Relaxed structures: P63/mmc Zr2InN(0001) on R-3m BaSiF6(11-20)

9 cells of Zr2InN(0001) on 3 of BaSiF6(11-20), with [4-510] along [2-201]; the film is strained by +4.2% and −2.2% in the plane and −0.7% along its normal. The learned potential PET-MAD placed the film on the substrate, for up to three pairs of terminations. DFT then relaxed up to 6 Å on each side of the interface, with the rest of the substrate held and the rest of the film rigid, and the same atoms of each slab alone.

The interface (18 Ba, 108 F, 18 In, 18 N, 18 Si and 36 Zr atoms), relaxed in r2SCAN+rVV10:
216
Lattice="-6.0463 6.0493 0 -8.1206 -6.0493 0 0 0 48" pbc="T T F"
F -12.858 -0.628 6.539
F -8.136 -0.628 6.539
F -3.413 -0.628 6.539
F -10.758 0.625 6.535
F -6.036 0.625 6.535
F -1.314 0.625 6.535
F -6.547 -4.526 7.695
F -11.015 -1.529 7.692
F -6.293 -1.529 7.692
Si -11.804 -0.002 7.667
Si -7.082 -0.002 7.667
Si -2.36 -0.002 7.667
F -7.871 1.524 7.695
F -3.148 1.524 7.695
F -7.617 4.521 7.692
Ba -8.78 -3.026 7.816
Ba -10.104 3.023 7.816
Ba -5.382 3.023 7.816
F -12.849 -0.569 8.907
F -8.127 -0.569 8.907
F -3.405 -0.569 8.907
F -10.751 0.566 8.901
F -6.029 0.566 8.901
F -1.307 0.566 8.901
F -7.504 -3.559 10.162
F -10.061 -2.491 10.162
F -5.339 -2.491 10.162
F -8.829 2.49 10.162
F -4.106 2.49 10.162
F -6.663 3.558 10.162
F -11.845 -1.487 11.346
F -7.123 -1.487 11.346
F -2.4 -1.487 11.346
Ba -9.444 -0.001 11.302
Ba -4.721 -0.001 11.302
F -11.764 1.486 11.348
F -7.042 1.486 11.348
F -2.32 1.486 11.348
Ba -6.045 6.048 11.302
Si -6.421 -3.025 11.358
Si -7.745 3.024 11.358
Si -3.023 3.024 11.358
F -7.509 -3.56 12.537
F -10.056 -2.489 12.537
F -5.334 -2.489 12.537
F -8.833 2.489 12.537
F -4.11 2.489 12.537
F -6.658 3.56 12.537
F -12.893 -0.536 13.727
F -8.171 -0.536 13.727
F -3.448 -0.536 13.727
F -10.719 0.536 13.727
F -5.996 0.536 13.727
F -1.274 0.536 13.727
F -6.465 -4.506 14.915
Ba -8.783 -3.025 14.915
Ba -4.06 -3.025 14.915
F -11.1 -1.543 14.915
F -6.378 -1.543 14.915
Si -11.806 0 14.915
Si -7.083 0 14.915
Si -2.361 0 14.915
F -7.789 1.543 14.915
F -3.067 1.543 14.915
Ba -5.384 3.025 14.915
F -7.702 4.506 14.915
F -12.893 -0.536 16.102
F -8.171 -0.536 16.102
F -3.448 -0.536 16.102
F -10.719 0.536 16.102
F -5.996 0.536 16.102
F -1.274 0.536 16.102
F -7.509 -3.56 17.293
F -10.056 -2.489 17.293
F -5.334 -2.489 17.293
F -8.833 2.489 17.293
F -4.11 2.489 17.293
F -6.658 3.56 17.293
Si -6.421 -3.025 18.48
F -11.85 -1.482 18.48
F -7.127 -1.482 18.48
F -2.405 -1.482 18.48
Ba -9.445 0 18.48
Ba -4.722 0 18.48
Ba 0 0 18.48
F -11.762 1.482 18.48
F -7.04 1.482 18.48
F -2.317 1.482 18.48
Si -7.745 3.025 18.48
Si -3.023 3.025 18.48
F -7.509 -3.56 19.668
F -10.056 -2.489 19.668
F -5.334 -2.489 19.668
F -8.833 2.489 19.668
F -4.11 2.489 19.668
F -6.658 3.56 19.668
F -12.893 -0.536 20.858
F -8.171 -0.536 20.858
F -3.448 -0.536 20.858
F -10.719 0.536 20.858
F -5.996 0.536 20.858
F -1.274 0.536 20.858
F -6.468 -4.51 22.047
F -6.38 -1.549 22.026
Si -11.804 -0.002 22.045
Si -7.08 -0.006 22.043
Si -2.359 -0.002 22.042
F -3.064 1.539 22.043
Ba -10.103 3.021 22.044
Ba -5.386 3.022 22.038
F -7.695 4.508 22.039
Ba -8.783 -3.027 22.067
F -11.098 -1.542 22.06
F -7.794 1.53 22.067
F -12.872 -0.556 23.233
F -8.16 -0.552 23.229
F -3.443 -0.537 23.222
F -10.712 0.524 23.223
F -6.003 0.535 23.225
F -1.279 0.546 23.23
F -5.339 -2.434 24.421
F -4.105 2.461 24.407
F -7.479 -3.557 24.536
F -10.073 -2.5 24.517
F -8.859 2.505 24.461
F -6.633 3.545 24.452
F -11.915 -1.546 25.648
F -2.358 -1.468 25.59
Ba -4.719 0.003 25.612
F -11.639 1.547 25.641
F -7.08 1.467 25.595
F -2.339 1.456 25.629
Si -7.742 3.025 25.604
Si -3.083 2.974 25.642
Ba -8.11 -6.024 25.651
Si -6.337 -2.992 25.655
F -7.108 -1.489 25.682
Ba -9.436 -0.043 25.67
F -5.208 -2.401 26.802
F -4.212 2.404 26.784
F -7.352 -3.566 26.904
F -10.155 -2.557 26.888
F -8.796 2.541 26.857
F -6.678 3.483 26.858
Zr -7.734 2.879 29.049
Zr -7.327 -3.871 29.188
Zr -10.184 -2.429 29.189
Zr -4.623 -1.801 29.198
Zr -7.522 -0.424 29.342
Zr -1.897 0.198 29.341
Zr -4.783 1.53 29.259
Zr -10.425 0.853 29.366
Zr -5.001 4.996 29.376
N -9.154 -3.995 30.51
N -6.458 -2.025 30.478
N -3.784 -0.024 30.511
N -6.656 1.373 30.495
N -9.576 2.712 30.458
N -3.939 3.361 30.475
N -6.896 4.682 30.505
N -9.378 -0.692 30.56
N -12.308 0.699 30.552
Zr -8.132 -5.589 31.739
Zr -5.421 -3.581 31.702
Zr -8.317 -2.259 31.713
Zr -2.712 -1.606 31.68
Zr -11.248 -0.92 31.741
Zr -5.622 -0.234 31.713
Zr -8.529 1.153 31.708
Zr -2.919 1.804 31.703
Zr -5.841 3.122 31.686
In -7.307 -3.852 34.168
In -10.225 -2.508 34.168
In -4.6 -1.836 34.168
In -7.518 -0.491 34.168
In -1.893 0.181 34.168
In -10.436 0.853 34.168
In -4.811 1.525 34.168
In -7.729 2.869 34.168
In -5.022 4.886 34.168
Zr -8.122 -5.59 36.624
Zr -5.415 -3.574 36.624
Zr -8.332 -2.23 36.624
Zr -2.708 -1.558 36.624
Zr -11.25 -0.885 36.624
Zr -5.626 -0.213 36.624
Zr -8.543 1.131 36.624
Zr -2.919 1.803 36.624
Zr -5.837 3.148 36.624
N -9.167 -4.027 37.876
N -6.46 -2.011 37.876
N -9.378 -0.666 37.876
N -3.753 0.006 37.876
N -12.296 0.678 37.876
N -6.671 1.35 37.876
N -9.589 2.695 37.876
N -3.964 3.367 37.876
N -6.882 4.711 37.876
Zr -7.294 -3.804 39.084
Zr -10.212 -2.46 39.084
Zr -4.588 -1.788 39.084
Zr -7.505 -0.444 39.084
Zr -1.881 0.229 39.084
Zr -10.423 0.901 39.084
Zr -4.798 1.573 39.084
Zr -7.716 2.917 39.084
Zr -5.009 4.934 39.084
In -8.106 -5.566 41.565
In -5.399 -3.55 41.565
In -8.317 -2.206 41.565
In -2.692 -1.534 41.565
In -11.235 -0.862 41.565
In -5.61 -0.189 41.565
In -8.528 1.155 41.565
In -2.903 1.827 41.565
In -5.821 3.171 41.565

The strained slab of P63/mmc Zr2InN(0001) alone (18 In, 18 N and 36 Zr atoms), relaxed in r2SCAN+rVV10:
72
Lattice="-6.0463 6.0493 0 -8.1206 -6.0493 0 0 0 25.6" pbc="T T F"
Zr -7.253 -3.877 6.666
Zr -10.171 -2.532 6.666
Zr -4.546 -1.86 6.666
Zr -7.464 -0.516 6.666
Zr -1.839 0.156 6.666
Zr -10.382 0.828 6.666
Zr -4.757 1.501 6.666
Zr -7.675 2.845 6.666
Zr -4.968 4.862 6.666
N -9.115 -4.078 7.905
N -6.408 -2.062 7.905
N -9.326 -0.717 7.905
N -3.701 -0.045 7.905
N -12.244 0.627 7.905
N -6.619 1.299 7.905
N -9.537 2.643 7.905
N -3.912 3.315 7.905
N -6.83 4.66 7.905
Zr -8.071 -5.654 9.106
Zr -5.364 -3.637 9.105
Zr -8.281 -2.293 9.105
Zr -2.657 -1.621 9.106
Zr -11.199 -0.949 9.106
Zr -5.574 -0.276 9.106
Zr -8.492 1.068 9.105
Zr -2.868 1.74 9.106
Zr -5.785 3.084 9.105
In -7.256 -3.895 11.564
In -10.174 -2.551 11.564
In -4.55 -1.879 11.564
In -7.467 -0.534 11.564
In -1.843 0.138 11.564
In -10.385 0.81 11.564
In -4.76 1.482 11.564
In -7.678 2.827 11.564
In -4.971 4.843 11.564
Zr -8.071 -5.633 14.021
Zr -5.364 -3.617 14.021
Zr -8.282 -2.272 14.021
Zr -2.657 -1.6 14.021
Zr -11.2 -0.928 14.021
Zr -5.575 -0.256 14.021
Zr -8.493 1.088 14.021
Zr -2.868 1.76 14.021
Zr -5.786 3.105 14.021
N -9.116 -4.07 15.272
N -6.41 -2.053 15.272
N -9.327 -0.709 15.272
N -3.703 -0.037 15.272
N -12.245 0.635 15.272
N -6.62 1.307 15.272
N -9.538 2.652 15.272
N -3.913 3.324 15.272
N -6.831 4.668 15.272
Zr -7.244 -3.847 16.48
Zr -10.161 -2.503 16.48
Zr -4.537 -1.831 16.48
Zr -7.455 -0.486 16.48
Zr -1.83 0.186 16.48
Zr -10.372 0.858 16.48
Zr -4.748 1.53 16.48
Zr -7.665 2.874 16.48
Zr -4.958 4.891 16.48
In -8.055 -5.609 18.961
In -5.348 -3.593 18.961
In -8.266 -2.249 18.961
In -2.642 -1.576 18.961
In -11.184 -0.904 18.961
In -5.559 -0.232 18.961
In -8.477 1.112 18.961
In -2.853 1.784 18.961
In -5.77 3.129 18.961

The interface (18 Ba, 108 F, 18 In, 18 N, 18 Si and 36 Zr atoms), relaxed in r2SCAN+rVV10:
216
Lattice="-6.0463 6.0493 0 -8.1206 -6.0493 0 0 0 50.4" pbc="T T F"
F -12.858 -0.628 7.663
F -8.136 -0.628 7.663
F -3.413 -0.628 7.663
F -10.758 0.625 7.659
F -6.036 0.625 7.659
F -1.314 0.625 7.659
F -6.547 -4.526 8.819
F -11.015 -1.529 8.815
F -6.293 -1.529 8.815
Si -11.804 -0.002 8.791
Si -7.082 -0.002 8.791
Si -2.36 -0.002 8.791
F -7.871 1.524 8.819
F -3.148 1.524 8.819
F -7.617 4.521 8.815
Ba -8.78 -3.026 8.94
Ba -10.104 3.023 8.94
Ba -5.382 3.023 8.94
F -12.849 -0.569 10.031
F -8.127 -0.569 10.031
F -3.405 -0.569 10.031
F -10.751 0.566 10.025
F -6.029 0.566 10.025
F -1.307 0.566 10.025
F -7.504 -3.559 11.285
F -10.061 -2.491 11.286
F -5.339 -2.491 11.286
F -8.829 2.49 11.285
F -4.106 2.49 11.285
F -6.663 3.558 11.286
Ba -9.444 -0.001 12.426
Ba -4.721 -0.001 12.426
Ba -6.045 6.048 12.426
Si -6.421 -3.025 12.481
F -11.845 -1.487 12.47
F -7.123 -1.487 12.47
F -2.4 -1.487 12.47
F -11.764 1.486 12.471
F -7.042 1.486 12.471
F -2.32 1.486 12.471
Si -7.745 3.024 12.481
Si -3.023 3.024 12.481
F -7.509 -3.56 13.66
F -10.056 -2.489 13.66
F -5.334 -2.489 13.66
F -8.833 2.489 13.66
F -4.11 2.489 13.66
F -6.658 3.56 13.66
F -12.893 -0.536 14.851
F -8.171 -0.536 14.851
F -3.448 -0.536 14.851
F -10.719 0.536 14.851
F -5.996 0.536 14.851
F -1.274 0.536 14.851
F -6.465 -4.506 16.038
Ba -8.783 -3.025 16.038
Ba -4.06 -3.025 16.038
F -11.1 -1.543 16.038
F -6.378 -1.543 16.038
Si -11.806 0 16.038
Si -7.083 0 16.038
Si -2.361 0 16.038
F -7.789 1.543 16.038
F -3.067 1.543 16.038
Ba -5.384 3.025 16.038
F -7.702 4.506 16.038
F -12.893 -0.536 17.226
F -8.171 -0.536 17.226
F -3.448 -0.536 17.226
F -10.719 0.536 17.226
F -5.996 0.536 17.226
F -1.274 0.536 17.226
F -7.509 -3.56 18.416
F -10.056 -2.489 18.416
F -5.334 -2.489 18.416
F -8.833 2.489 18.416
F -4.11 2.489 18.416
F -6.658 3.56 18.416
Si -6.421 -3.025 19.604
F -11.85 -1.482 19.604
F -7.127 -1.482 19.604
F -2.405 -1.482 19.604
Ba -9.445 0 19.604
Ba -4.722 0 19.604
Ba 0 0 19.604
F -11.762 1.482 19.604
F -7.04 1.482 19.604
F -2.317 1.482 19.604
Si -7.745 3.025 19.604
Si -3.023 3.025 19.604
F -7.509 -3.56 20.791
F -10.056 -2.489 20.791
F -5.334 -2.489 20.791
F -8.833 2.489 20.791
F -4.11 2.489 20.791
F -6.658 3.56 20.791
F -12.893 -0.536 21.982
F -8.171 -0.536 21.982
F -3.448 -0.536 21.982
F -10.719 0.536 21.982
F -5.996 0.536 21.982
F -1.274 0.536 21.982
F -6.465 -4.515 23.17
Ba -8.782 -3.023 23.181
F -11.101 -1.54 23.165
F -6.375 -1.536 23.171
Si -11.804 -0.001 23.164
Si -7.084 0 23.165
Si -2.362 0 23.161
F -7.793 1.537 23.173
F -3.065 1.538 23.161
Ba -10.106 3.022 23.188
Ba -5.385 3.023 23.167
F -7.704 4.513 23.159
F -12.905 -0.523 24.344
F -3.452 -0.528 24.35
F -5.988 0.522 24.348
F -1.268 0.529 24.347
F -8.17 -0.531 24.355
F -10.726 0.534 24.359
F -4.072 2.482 25.515
F -6.711 3.559 25.51
F -7.46 -3.586 25.551
F -10.058 -2.464 25.584
F -5.34 -2.467 25.595
F -8.833 2.432 25.6
F -11.892 -1.482 26.721
F -2.456 -1.509 26.748
Ba -4.714 0.005 26.728
Ba -0.01 -0.008 26.708
F -6.99 1.477 26.75
F -2.288 1.483 26.737
Si -3.039 3.022 26.75
Si -6.421 -3.033 26.774
F -7.164 -1.499 26.772
Ba -9.444 -0.016 26.75
F -11.712 1.491 26.768
Si -7.73 3.016 26.754
F -7.498 -3.621 27.916
F -10.114 -2.478 27.946
F -4.134 2.445 27.865
F -6.644 3.62 27.865
F -5.357 -2.466 27.955
F -8.748 2.445 27.973
In -2.43 -0.207 30.512
In -10.913 0.408 30.537
In -7.787 -4.322 30.627
In -10.704 -2.952 30.63
In -5.107 -2.252 30.63
In -8.05 -0.849 30.557
In -5.324 1.01 30.567
In -8.167 2.445 30.621
In -5.471 4.551 30.615
Zr -5.89 -4.002 33.037
Zr -8.808 -2.639 33.018
Zr -3.186 -1.966 33.008
Zr -11.723 -1.299 33.05
Zr -6.301 2.734 33.019
Zr -6.117 -0.638 33.071
Zr -0.496 0.031 33.084
Zr -9.027 0.713 33.072
Zr -3.403 1.379 33.058
N -9.641 -4.414 34.292
N -6.949 -2.441 34.303
N -9.86 -1.096 34.307
N -4.233 -0.419 34.306
N -12.772 0.271 34.302
N -7.142 0.957 34.294
N -10.067 2.305 34.291
N -4.448 2.958 34.296
N -7.376 4.272 34.303
Zr -7.774 -4.214 35.515
Zr -10.691 -2.87 35.515
Zr -5.067 -2.198 35.515
Zr -7.984 -0.853 35.515
Zr -2.36 -0.181 35.515
Zr -10.902 0.491 35.515
Zr -5.277 1.163 35.515
Zr -8.195 2.508 35.515
Zr -5.488 4.524 35.515
In -5.871 -3.937 37.97
In -8.788 -2.593 37.97
In -3.164 -1.921 37.97
In -11.706 -1.249 37.97
In -6.082 -0.577 37.97
In -0.457 0.096 37.97
In -8.999 0.768 37.97
In -3.375 1.44 37.97
In -6.293 2.784 37.97
Zr -7.77 -4.239 40.43
Zr -10.688 -2.895 40.43
Zr -5.063 -2.223 40.43
Zr -7.981 -0.878 40.43
Zr -2.356 -0.206 40.43
Zr -10.899 0.466 40.43
Zr -5.274 1.138 40.43
Zr -8.192 2.482 40.43
Zr -5.485 4.499 40.43
N -9.639 -4.454 41.612
N -6.933 -2.438 41.612
N -9.85 -1.094 41.612
N -4.226 -0.421 41.612
N -12.768 0.251 41.612
N -7.144 0.923 41.612
N -10.061 2.267 41.612
N -4.437 2.939 41.612
N -7.354 4.284 41.612
Zr -5.872 -3.972 42.895
Zr -8.79 -2.628 42.895
Zr -3.166 -1.956 42.895
Zr -11.708 -1.284 42.895
Zr -6.083 -0.612 42.895
Zr -0.459 0.06 42.895
Zr -9.001 0.733 42.895
Zr -3.376 1.405 42.895
Zr -6.294 2.749 42.895

The strained slab of P63/mmc Zr2InN(0001) alone (18 In, 18 N and 36 Zr atoms), relaxed in r2SCAN+rVV10:
72
Lattice="-6.0463 6.0493 0 -8.1206 -6.0493 0 0 0 25.6" pbc="T T F"
In -7.775 -4.316 6.636
In -10.693 -2.972 6.636
In -5.068 -2.3 6.636
In -7.986 -0.955 6.636
In -2.362 -0.283 6.636
In -10.904 0.389 6.636
In -5.279 1.061 6.636
In -8.197 2.405 6.636
In -5.49 4.422 6.636
Zr -5.886 -4.032 9.118
Zr -8.804 -2.688 9.118
Zr -3.179 -2.016 9.118
Zr -11.722 -1.344 9.118
Zr -6.097 -0.672 9.118
Zr -0.472 0.001 9.118
Zr -9.015 0.673 9.118
Zr -3.39 1.345 9.118
Zr -6.308 2.689 9.118
N -9.64 -4.477 10.365
N -6.933 -2.46 10.365
N -9.851 -1.116 10.365
N -4.226 -0.444 10.365
N -12.769 0.228 10.365
N -7.144 0.901 10.365
N -10.062 2.245 10.365
N -4.437 2.917 10.365
N -7.355 4.261 10.365
Zr -7.766 -4.25 11.581
Zr -10.684 -2.906 11.581
Zr -5.059 -2.234 11.581
Zr -7.977 -0.889 11.581
Zr -2.353 -0.217 11.581
Zr -10.895 0.455 11.581
Zr -5.27 1.127 11.581
Zr -8.188 2.471 11.581
Zr -5.481 4.488 11.581
In -5.864 -3.974 14.037
In -8.781 -2.629 14.037
In -3.157 -1.957 14.037
In -11.699 -1.285 14.037
In -6.074 -0.613 14.037
In -0.45 0.059 14.037
In -8.992 0.732 14.037
In -3.368 1.404 14.037
In -6.285 2.748 14.037
Zr -7.763 -4.275 16.497
Zr -10.68 -2.931 16.497
Zr -5.056 -2.259 16.497
Zr -7.973 -0.914 16.497
Zr -2.349 -0.242 16.497
Zr -10.891 0.43 16.497
Zr -5.267 1.102 16.497
Zr -8.184 2.446 16.497
Zr -5.478 4.463 16.497
N -9.632 -4.49 17.679
N -6.926 -2.474 17.679
N -9.843 -1.13 17.679
N -4.219 -0.458 17.679
N -12.761 0.214 17.679
N -7.136 0.887 17.679
N -10.054 2.231 17.679
N -4.429 2.903 17.679
N -7.347 4.247 17.679
Zr -5.865 -4.009 18.962
Zr -8.783 -2.664 18.962
Zr -3.158 -1.992 18.962
Zr -11.701 -1.32 18.962
Zr -6.076 -0.648 18.962
Zr -0.451 0.024 18.962
Zr -8.994 0.696 18.962
Zr -3.369 1.369 18.962
Zr -6.287 2.713 18.962
